Relaxed crystal structures

B (R-3m), relaxed in HSE06:
{"group": "R-3m", "cell": {"a": 4.878, "c": 12.492}, "sites": [["B", "18h", 0.1187, 0.8813, 0.3916], ["B", "18h", 0.1367, 0.8633, 0.1425]]}

OsB4 (P42/nmc), relaxed in HSE06:
{"group": "P4_2/nmc", "origin": 1, "cell": {"a": 3.817, "c": 5.377}, "sites": [["Os", "2a", 0, 0, 0], ["B", "8g", 0, 0.2402, 0.6202]]}

RuB4 (P42/nmc), relaxed in HSE06:
{"group": "P4_2/nmc", "origin": 1, "cell": {"a": 3.788, "c": 5.345}, "sites": [["Ru", "2a", 0, 0, 0], ["B", "8g", 0, 0.2415, 0.6212]]}

OsB4 (I41/acd), relaxed in HSE06:
{"group": "I4_1/acd", "origin": 1, "cell": {"a": 5.382, "c": 10.832}, "sites": [["Os", "8b", 0, 0, 0.25], ["B", "32g", 0.1212, 0.1207, 0.0598]]}

IrBeB3 (Pmn21), relaxed in HSE06:
{"group": "Pmn2_1", "cell": {"a": 3.81, "b": 5.468, "c": 3.919}, "sites": [["Ir", "2a", 0, 0.766, 0], ["Be", "2a", 0, 0.4008, 0.2743], ["B", "2a", 0, 0.3654, 0.7817], ["B", "4b", 0.2414, 0.133, 1.0069]]}

BeB2 (F-43m), relaxed in HSE06:
{"group": "F-43m", "cell": {"a": 4.294}, "sites": [["B", "4a", 0, 0, 0], ["B", "4c", 0.25, 0.25, 0.25], ["Be", "4b", 0.5, 0.5, 0.5]]}

OsB2 (Pnma), relaxed in HSE06:
{"group": "Pnma", "cell": {"a": 5.21, "b": 5.26, "c": 3.975}, "sites": [["Os", "4c", 0.0289, 0.25, 0.6194], ["B", "8d", 0.3752, 0.0885, 0.3891]]}

BeSi2B2 (I-42d), relaxed in r2SCAN:
{"group": "I-42d", "cell": {"a": 4.764, "c": 9.359}, "sites": [["Be", "4a", 0, 0, 0], ["B", "8d", 0.2349, 0.25, 0.125], ["Si", "8c", 0, 0, 0.2613]]}
